Relaxed structures from a DFT study of Ru on Ta's site at the top of the slip by 1/2[1-11] on (110) in Ta (Im-3m)

They can include metastable forms and reference structures, such as a clean host or a free molecule. Learned potentials proposed many of the starting structures, and made any amorphous part.

A guest at one site (RuTa107), relaxed in r2SCAN with the slip held:
108
Lattice="7.6326 -5.3971 0 1.9081 10.7941 0 -1.4311 0 21.1746" pbc="T T T"
Ta 5.722 -4.049 1.099
Ta 1.91 -1.349 1.098
Ta 4.769 -1.347 1.091
Ta 7.633 -1.349 1.097
Ta 6.678 1.345 1.101
Ta 0.956 1.353 1.094
Ta 3.819 1.355 1.1
Ta 5.723 4.046 1.102
Ta 8.586 4.043 1.096
Ta 2.863 4.05 1.102
Ta 1.908 6.743 1.099
Ta 4.769 6.747 1.092
Ta 3.817 -2.699 3.422
Ta 6.689 -2.7 3.436
Ta 0.002 -0.001 3.436
Ta 2.862 0.016 3.427
Ta 5.728 -0.004 3.447
Ta 4.769 2.698 3.449
Ta 0.952 5.398 3.449
Ta 3.811 5.4 3.448
Ta 6.68 5.381 3.429
Ta 2.853 8.096 3.438
Ta 1.905 2.704 3.453
Ta 7.636 2.695 3.455
Ta 5.703 -4.037 5.716
Ta 1.932 -1.361 5.717
Ta 4.773 -1.358 5.759
Ta 7.636 -1.369 5.774
Ta 0.948 1.327 5.783
Ta 6.682 1.335 5.779
Ta 3.817 1.351 5.768
Ta 5.723 4.045 5.769
Ta 2.858 4.063 5.779
Ta 8.593 4.07 5.786
Ta 1.905 6.768 5.776
Ta 4.766 6.753 5.758
Ru 0.002 0.004 7.985
Ta 6.713 -2.881 8.106
Ta 3.816 -2.699 8.099
Ta 5.713 -0.105 8.123
Ta 2.845 0.024 8.059
Ta 1.932 2.732 8.12
Ta 4.77 2.697 8.114
Ta 7.61 2.667 8.123
Ta 0.954 5.398 8.126
Ta 6.695 5.372 8.058
Ta 3.826 5.5 8.122
Ta 2.826 8.276 8.105
Ta 1.388 0.008 10.509
Ta 8.157 5.386 10.502
Ta 5.256 -2.677 10.56
Ta 4.25 0.008 10.57
Ta 7.137 0.026 10.597
Ta 0.48 2.747 10.597
Ta 3.338 2.691 10.593
Ta 6.2 2.708 10.592
Ta 2.403 5.365 10.597
Ta 5.292 5.399 10.567
Ta 1.428 8.037 10.599
Ta 4.282 8.081 10.559
Ta 3.335 -1.36 12.921
Ta 6.194 -1.348 12.929
Ta -0.481 1.346 12.902
Ta 2.374 1.332 12.914
Ta 5.236 1.35 12.928
Ta 1.432 4.044 12.931
Ta 4.302 4.051 12.926
Ta 7.168 4.065 12.909
Ta 0.475 6.748 12.933
Ta 3.345 6.745 12.928
Ta 6.208 6.757 12.921
Ta 2.391 9.446 12.904
Ta 5.252 -2.699 15.24
Ta 1.431 -0.005 15.239
Ta 4.291 -0.005 15.243
Ta 7.153 0.001 15.25
Ta 0.482 2.691 15.241
Ta 3.343 2.693 15.245
Ta 6.196 2.705 15.245
Ta 5.249 5.402 15.241
Ta 8.11 5.401 15.239
Ta 1.426 8.101 15.239
Ta 4.291 8.096 15.24
Ta 2.387 5.397 15.25
Ta 3.339 -1.349 17.587
Ta 6.205 -1.348 17.589
Ta -0.474 1.348 17.586
Ta 2.385 1.348 17.589
Ta 5.249 1.351 17.594
Ta 1.433 4.046 17.591
Ta 4.29 4.048 17.59
Ta 7.153 4.049 17.588
Ta 0.477 6.746 17.588
Ta 3.338 6.746 17.589
Ta 6.202 6.749 17.586
Ta 2.384 9.442 17.584
Ta 5.248 -2.701 19.929
Ta 1.43 -0.001 19.928
Ta 4.294 0.002 19.932
Ta 7.153 0.002 19.931
Ta 0.477 2.698 19.929
Ta 3.34 2.7 19.933
Ta 6.201 2.699 19.931
Ta 2.384 5.396 19.931
Ta 5.25 5.397 19.929
Ta 8.11 5.395 19.927
Ta 1.431 8.097 19.93
Ta 4.294 8.096 19.923

A guest at one site (RuTa107), relaxed in r2SCAN with the slip held:
108
Lattice="7.6326 -5.3971 0 1.9081 10.7941 0 -1.4311 0 21.1746" pbc="T T T"
Ta 5.73 -4.055 1.099
Ta 4.77 -1.35 1.08
Ta 7.639 -1.35 1.099
Ta 1.902 -1.347 1.099
Ta 6.675 1.344 1.101
Ta 0.955 1.35 1.109
Ta 3.811 1.356 1.098
Ta 2.857 4.044 1.112
Ta 5.724 4.047 1.103
Ta 8.59 4.051 1.112
Ta 1.909 6.746 1.103
Ta 4.774 6.751 1.102
Ta 3.821 -2.694 3.44
Ta 6.661 -2.689 3.409
Ta 2.88 -0.011 3.408
Ta 5.721 -0.005 3.44
Ta 4.762 2.694 3.446
Ta 7.632 2.695 3.441
Ta 0.951 5.387 3.449
Ta 3.817 5.4 3.441
Ta 6.686 5.401 3.446
Ta 2.864 8.107 3.448
Ta 0.021 0.03 3.48
Ta 1.887 2.669 3.482
Ta 5.773 -4.048 5.744
Ru 0.955 1.348 5.729
Ta 3.767 1.35 5.742
Ta 6.665 1.329 5.75
Ta 8.569 4.022 5.749
Ta 2.879 4.075 5.75
Ta 4.784 6.766 5.75
Ta 4.77 -1.35 5.753
Ta 7.651 -1.408 5.751
Ta 1.89 -1.29 5.751
Ta 5.724 4.048 5.757
Ta 1.909 6.748 5.755
Ta 0.016 0.027 8.036
Ta 1.893 2.675 8.038
Ta 3.809 -2.695 8.091
Ta 6.659 -2.692 8.112
Ta 2.882 -0.006 8.109
Ta 5.731 -0.007 8.091
Ta 4.762 2.683 8.085
Ta 7.633 2.703 8.096
Ta 0.954 5.379 8.088
Ta 3.815 5.393 8.096
Ta 6.687 5.411 8.085
Ta 2.863 8.116 8.088
Ta 5.238 -2.701 10.591
Ta 1.431 0 10.557
Ta 4.303 0.004 10.59
Ta 7.157 0.005 10.577
Ta 0.478 2.697 10.558
Ta 3.33 2.695 10.551
Ta 6.203 2.702 10.575
Ta 2.382 5.395 10.578
Ta 5.247 5.397 10.576
Ta 8.12 5.398 10.551
Ta 1.433 8.095 10.579
Ta 4.29 8.091 10.577
Ta 6.202 -1.35 12.928
Ta 3.339 -1.348 12.929
Ta -0.475 1.348 12.92
Ta 2.384 1.35 12.918
Ta 5.246 1.352 12.927
Ta 1.43 4.045 12.922
Ta 4.291 4.047 12.922
Ta 7.157 4.048 12.922
Ta 0.479 6.746 12.929
Ta 3.338 6.745 12.929
Ta 6.202 6.745 12.928
Ta 2.385 9.447 12.922
Ta 5.247 -2.699 15.247
Ta 1.43 0.001 15.242
Ta 4.294 0 15.247
Ta 0.478 2.697 15.246
Ta 3.341 2.699 15.242
Ta 6.202 2.697 15.249
Ta 2.386 5.397 15.249
Ta 5.246 5.398 15.245
Ta 8.107 5.398 15.245
Ta 1.43 8.096 15.247
Ta 4.292 8.097 15.249
Ta 7.158 -0.002 15.25
Ta 6.204 -1.351 17.596
Ta 3.338 -1.348 17.589
Ta 2.384 1.35 17.592
Ta 5.25 1.349 17.593
Ta -0.478 1.351 17.594
Ta 1.435 4.048 17.593
Ta 4.294 4.047 17.59
Ta 7.154 4.046 17.593
Ta 0.478 6.745 17.592
Ta 3.337 6.746 17.593
Ta 6.201 6.747 17.594
Ta 2.382 9.447 17.593
Ta 5.247 -2.697 19.939
Ta 1.431 -0.001 19.938
Ta 4.295 0.001 19.923
Ta 7.157 0.001 19.935
Ta 0.479 2.701 19.936
Ta 3.341 2.699 19.934
Ta 6.202 2.698 19.937
Ta 2.386 5.397 19.938
Ta 5.246 5.396 19.935
Ta 8.107 5.395 19.937
Ta 1.429 8.096 19.935
Ta 4.292 8.095 19.923

A guest at one site (RuTa107), relaxed in r2SCAN with the slip held:
108
Lattice="7.6326 -5.3971 0 1.9081 10.7941 0 -1.4311 0 21.1746" pbc="T T T"
Ta 5.708 -4.037 1.071
Ta 1.925 -1.361 1.071
Ta 4.767 -1.354 1.099
Ta 7.631 -1.36 1.105
Ta 0.935 1.323 1.146
Ta 3.806 1.345 1.105
Ta 6.679 1.348 1.1
Ta 2.862 4.049 1.1
Ta 5.734 4.053 1.106
Ta 8.605 4.074 1.146
Ta 1.91 6.758 1.105
Ta 4.774 6.751 1.1
Ta 6.694 -2.755 3.429
Ta 3.816 -2.698 3.428
Ru 0 0.001 3.429
Ta 2.806 -0.006 3.428
Ta 5.707 -0.023 3.432
Ta 1.927 2.727 3.432
Ta 4.771 2.698 3.433
Ta 7.614 2.67 3.431
Ta 0.954 5.397 3.433
Ta 3.833 5.419 3.433
Ta 6.735 5.403 3.429
Ta 2.847 8.152 3.43
Ta 4.768 -1.354 5.742
Ta 7.631 -1.359 5.735
Ta 0.936 1.321 5.694
Ta 3.808 1.344 5.736
Ta 6.679 1.35 5.741
Ta 2.861 4.049 5.741
Ta 5.732 4.052 5.736
Ta 8.606 4.075 5.694
Ta 1.909 6.756 5.734
Ta 4.773 6.751 5.742
Ta 5.706 -4.034 5.765
Ta 1.927 -1.362 5.765
Ta 3.816 -2.7 8.1
Ta 6.684 -2.701 8.09
Ta 0 -0.001 8.075
Ta 2.86 0 8.087
Ta 5.725 -0.003 8.088
Ta 1.904 2.692 8.076
Ta 4.77 2.699 8.085
Ta 7.637 2.707 8.076
Ta 0.953 5.398 8.088
Ta 3.815 5.399 8.088
Ta 6.683 5.398 8.087
Ta 2.856 8.097 8.091
Ta 5.25 -2.697 10.579
Ta 1.429 0 10.572
Ta 4.293 0.002 10.576
Ta 7.155 0.001 10.577
Ta 0.48 2.7 10.572
Ta 3.34 2.7 10.573
Ta 6.201 2.697 10.574
Ta 2.385 5.397 10.578
Ta 5.247 5.395 10.577
Ta 8.112 5.397 10.574
Ta 1.426 8.094 10.572
Ta 4.293 8.094 10.58
Ta 3.34 -1.349 12.928
Ta 6.203 -1.35 12.931
Ta -0.476 1.349 12.929
Ta 2.387 1.349 12.926
Ta 5.248 1.349 12.93
Ta 1.432 4.047 12.929
Ta 4.292 4.048 12.928
Ta 7.153 4.048 12.93
Ta 0.477 6.746 12.928
Ta 3.339 6.747 12.93
Ta 6.201 6.747 12.929
Ta 2.384 9.446 12.926
Ta 7.156 0 15.25
Ta 3.34 2.698 15.25
Ta 4.292 8.096 15.246
Ta 5.249 -2.701 15.252
Ta 1.431 0.001 15.25
Ta 4.295 0 15.251
Ta 0.479 2.698 15.252
Ta 6.2 2.698 15.252
Ta 2.384 5.396 15.25
Ta 5.248 5.397 15.252
Ta 8.109 5.398 15.253
Ta 1.429 8.098 15.251
Ta 3.34 -1.349 17.588
Ta 6.203 -1.348 17.597
Ta 2.387 1.35 17.597
Ta 5.248 1.349 17.599
Ta -0.476 1.35 17.599
Ta 1.432 4.046 17.599
Ta 4.291 4.046 17.598
Ta 7.154 4.048 17.599
Ta 0.476 6.745 17.597
Ta 3.337 6.747 17.588
Ta 6.201 6.748 17.601
Ta 2.385 9.444 17.6
Ta 5.254 -2.701 19.937
Ta 1.426 0.005 19.937
Ta 4.291 -0.004 19.938
Ta 7.156 0 19.941
Ta 3.339 2.699 19.941
Ta 2.388 5.401 19.938
Ta 5.252 5.392 19.938
Ta 1.425 8.099 19.937
Ta 4.294 8.096 19.921
Ta 0.473 2.691 19.952
Ta 6.205 2.705 19.952
Ta 8.11 5.397 19.952

A guest at one site (RuTa107), relaxed in r2SCAN with the slip held:
108
Lattice="7.6326 -5.3971 0 1.9081 10.7941 0 -1.4311 0 21.1746" pbc="T T T"
Ta 5.788 -4.043 1.09
Ta 7.65 -1.408 1.089
Ta 1.892 -1.29 1.09
Ta 4.771 -1.349 1.091
Ru 0.955 1.349 1.092
Ta 3.753 1.345 1.09
Ta 6.663 1.327 1.089
Ta 5.724 4.048 1.09
Ta 8.566 4.018 1.089
Ta 2.883 4.077 1.091
Ta 1.908 6.746 1.09
Ta 4.786 6.769 1.09
Ta 3.82 -2.695 3.423
Ta 0.019 0.026 3.374
Ta 5.72 -0.004 3.422
Ta 1.89 2.674 3.375
Ta 4.76 2.694 3.415
Ta 7.632 2.698 3.422
Ta 0.952 5.387 3.416
Ta 3.817 5.398 3.422
Ta 6.689 5.401 3.416
Ta 2.864 8.106 3.416
Ta 6.662 -2.687 3.451
Ta 2.877 -0.011 3.451
Ta 5.732 -4.054 5.741
Ta 7.639 -1.352 5.742
Ta 1.903 -1.347 5.743
Ta 0.953 1.35 5.726
Ta 6.676 1.346 5.739
Ta 3.809 1.356 5.74
Ta 2.857 4.044 5.729
Ta 5.725 4.047 5.736
Ta 8.592 4.052 5.729
Ta 1.908 6.747 5.737
Ta 4.773 6.749 5.739
Ta 4.77 -1.349 5.755
Ta 3.816 -2.701 8.098
Ta 6.68 -2.699 8.089
Ta 0.001 -0.001 8.09
Ta 2.863 0 8.088
Ta 5.725 -0.002 8.099
Ta 1.908 2.701 8.089
Ta 4.771 2.699 8.089
Ta 7.632 2.701 8.089
Ta 0.954 5.401 8.092
Ta 3.816 5.396 8.089
Ta 6.678 5.395 8.09
Ta 2.861 8.093 8.091
Ta 5.247 -2.698 10.581
Ta 1.43 -0.001 10.578
Ta 4.294 0 10.58
Ta 7.158 0 10.583
Ta 0.478 2.697 10.58
Ta 3.341 2.699 10.579
Ta 6.204 2.699 10.58
Ta 2.386 5.396 10.581
Ta 5.245 5.397 10.578
Ta 8.107 5.397 10.582
Ta 1.43 8.096 10.581
Ta 4.291 8.097 10.581
Ta 6.204 -1.351 12.935
Ta 3.338 -1.348 12.928
Ta -0.478 1.35 12.936
Ta 2.385 1.35 12.933
Ta 5.251 1.349 12.932
Ta 1.434 4.047 12.934
Ta 4.294 4.048 12.93
Ta 7.154 4.047 12.933
Ta 0.478 6.745 12.931
Ta 3.337 6.746 12.932
Ta 6.201 6.747 12.934
Ta 2.382 9.447 12.934
Ta 4.294 0.001 15.246
Ta 4.292 8.096 15.246
Ta 5.247 -2.697 15.259
Ta 1.431 -0.001 15.259
Ta 7.157 0.001 15.255
Ta 0.478 2.699 15.258
Ta 3.341 2.7 15.255
Ta 6.202 2.698 15.256
Ta 2.386 5.396 15.257
Ta 5.246 5.397 15.254
Ta 8.108 5.396 15.258
Ta 1.43 8.094 15.255
Ta 6.208 -1.351 17.599
Ta 3.34 -1.348 17.584
Ta -0.477 1.349 17.615
Ta 5.243 1.346 17.6
Ta 2.379 1.356 17.6
Ta 1.426 4.042 17.614
Ta 4.293 4.048 17.602
Ta 7.16 4.053 17.613
Ta 0.478 6.746 17.603
Ta 6.207 6.74 17.599
Ta 3.343 6.75 17.6
Ta 2.379 9.446 17.599
Ta 5.228 -2.685 19.907
Ta 1.451 -0.014 19.908
Ta 4.29 -0.003 19.937
Ta 7.153 -0.011 19.943
Ta 3.329 2.694 19.943
Ta 6.202 2.699 19.936
Ta 2.385 5.397 19.936
Ta 5.258 5.402 19.943
Ta 1.433 8.107 19.943
Ta 4.297 8.099 19.937
Ta 0.456 2.67 19.987
Ta 8.13 5.424 19.985

A guest at one site (RuTa107), relaxed in r2SCAN with the slip held:
108
Lattice="7.6326 -5.3971 0 1.9081 10.7941 0 -1.4311 0 21.1746" pbc="T T T"
Ta 1.928 -1.322 1.034
Ta 3.797 1.322 1.034
Ta 5.729 -4.044 1.081
Ta 4.789 -1.363 1.11
Ta 7.629 -1.353 1.08
Ta 6.668 1.344 1.074
Ta 0.936 1.363 1.111
Ta 2.86 4.036 1.075
Ta 5.725 4.049 1.08
Ta 8.597 4.053 1.075
Ta 1.906 6.745 1.08
Ta 4.773 6.758 1.075
Ta 3.81 -2.696 3.423
Ta 6.679 -2.698 3.439
Ta 0.006 -0.005 3.423
Ta 2.862 0 3.409
Ta 5.719 0.006 3.423
Ta 1.914 2.695 3.423
Ta 4.767 2.693 3.407
Ta 7.633 2.698 3.421
Ta 0.951 5.393 3.422
Ta 3.816 5.397 3.419
Ta 6.681 5.4 3.422
Ta 2.866 8.102 3.407
Ta 4.771 -1.351 5.739
Ta 1.907 -1.35 5.741
Ta 0.954 1.349 5.74
Ta 3.818 1.349 5.74
Ta 6.68 1.35 5.743
Ta 2.863 4.047 5.742
Ta 5.723 4.047 5.741
Ta 8.585 4.049 5.743
Ta 1.908 6.748 5.741
Ta 4.769 6.746 5.743
Ta 5.722 -4.048 5.752
Ta 7.635 -1.349 5.752
Ta 3.814 -2.698 8.094
Ta 6.681 -2.699 8.099
Ta 0 0.002 8.095
Ta 2.864 0 8.096
Ta 5.725 -0.002 8.094
Ta 1.911 2.698 8.096
Ta 4.772 2.697 8.095
Ta 7.632 2.699 8.096
Ta 0.956 5.397 8.096
Ta 3.815 5.397 8.097
Ta 6.676 5.397 8.096
Ta 2.859 8.097 8.096
Ta 5.245 -2.698 10.581
Ta 1.43 0 10.585
Ta 4.293 -0.002 10.585
Ta 7.158 0 10.585
Ta 0.48 2.698 10.586
Ta 3.342 2.697 10.584
Ta 6.202 2.698 10.584
Ta 2.386 5.397 10.583
Ta 5.246 5.397 10.584
Ta 8.109 5.399 10.586
Ta 1.429 8.097 10.585
Ta 4.291 8.096 10.584
Ta 3.339 -1.349 12.94
Ta 6.203 -1.349 12.929
Ta 2.386 1.35 12.939
Ta 5.249 1.348 12.937
Ta -0.478 1.351 12.941
Ta 1.433 4.048 12.937
Ta 4.293 4.046 12.94
Ta 7.154 4.047 12.937
Ta 0.479 6.747 12.939
Ta 3.338 6.747 12.938
Ta 6.199 6.746 12.928
Ta 2.383 9.445 12.94
Ta 5.247 -2.699 15.241
Ta 1.431 0 15.272
Ta 4.288 0.005 15.257
Ta 7.153 -0.003 15.259
Ta 0.483 2.696 15.257
Ta 3.336 2.692 15.273
Ta 6.201 2.699 15.26
Ta 2.386 5.397 15.261
Ta 5.251 5.401 15.258
Ta 8.115 5.391 15.258
Ta 1.435 8.101 15.273
Ta 4.287 8.1 15.257
Ta 3.358 -1.363 17.57
Ta 6.197 -1.353 17.599
Ta 2.365 1.322 17.647
Ta 5.238 1.344 17.605
Ta -0.496 1.363 17.57
Ta 1.429 4.036 17.605
Ta 4.295 4.049 17.6
Ta 7.166 4.053 17.606
Ta 0.477 6.745 17.6
Ta 3.341 6.758 17.605
Ta 6.205 6.75 17.6
Ta 2.405 9.473 17.646
Ta 5.247 -2.699 19.927
Ru 1.431 0 19.927
Ta 4.229 -0.006 19.926
Ta 7.139 -0.022 19.927
Ta 0.494 2.639 19.928
Ta 3.361 2.727 19.927
Ta 6.201 2.699 19.927
Ta 2.385 5.397 19.927
Ta 5.264 5.419 19.928
Ta 8.174 5.403 19.928
Ta 1.409 8.067 19.928
Ta 4.276 8.155 19.927
